Relaxed point defects in Hf3Si2 (P4/mbm)

Each is one defect in a periodic cell, named by the atoms that it adds and removes. Nearby atoms may have rearranged, and its site needn't be the most stable one. Unless it was free, the lattice is the bulk crystal's, which may come from another functional.

Ga in place of one Si atom (GaHf36Si23), relaxed in r2SCAN:
60
Lattice="7.0014 7.0014 0 -7.0014 7.0014 0 0 0 10.9753" pbc="T T T"
Si 0.873 2.64 0.001
Hf -3.496 3.511 0.002
Si -0.859 4.372 0.001
Si -4.365 6.135 0.002
Ga 2.628 6.126 0.001
Hf -6.989 7.005 0.002
Hf -0.02 7.012 0.002
Si -2.633 7.866 0.001
Si 4.378 7.877 0.001
Si 0.874 9.636 0.002
Hf -3.488 10.48 0.001
Si -0.864 11.374 0.002
Hf -1.211 2.288 1.83
Hf 1.2 4.7 1.845
Hf -2.285 5.788 1.829
Hf 4.745 5.789 1.845
Hf -4.712 8.216 1.828
Hf 2.29 8.244 1.844
Hf -1.208 9.292 1.832
Hf 1.218 11.719 1.831
Si 2.639 6.138 3.644
Si 0.871 2.633 3.665
Hf -3.496 3.504 3.665
Si -0.866 4.369 3.665
Si -4.363 6.138 3.66
Hf -6.996 7.004 3.665
Hf 0.002 7.003 3.659
Si -2.63 7.87 3.657
Si 4.372 7.871 3.661
Si 0.869 9.641 3.667
Hf -3.497 10.502 3.659
Si -0.859 11.37 3.667
Hf -1.209 2.29 5.489
Hf 1.222 4.721 5.489
Hf -2.284 5.795 5.489
Hf 4.714 5.791 5.489
Hf -4.705 8.216 5.489
Hf 2.292 8.213 5.489
Hf -1.215 9.285 5.489
Hf 1.222 11.722 5.489
Si 0.871 2.633 7.313
Hf -3.496 3.504 7.313
Si -0.866 4.369 7.313
Si -4.363 6.138 7.319
Si 2.639 6.138 7.334
Hf -6.996 7.004 7.313
Hf 0.002 7.003 7.32
Si -2.63 7.87 7.322
Si 4.372 7.871 7.317
Si 0.87 9.641 7.311
Hf -3.497 10.502 7.32
Si -0.859 11.37 7.311
Hf -1.211 2.288 9.149
Hf 1.201 4.7 9.133
Hf -2.285 5.788 9.149
Hf 4.745 5.789 9.134
Hf -4.712 8.216 9.15
Hf 2.29 8.244 9.134
Hf -1.208 9.292 9.146
Hf 1.218 11.719 9.147
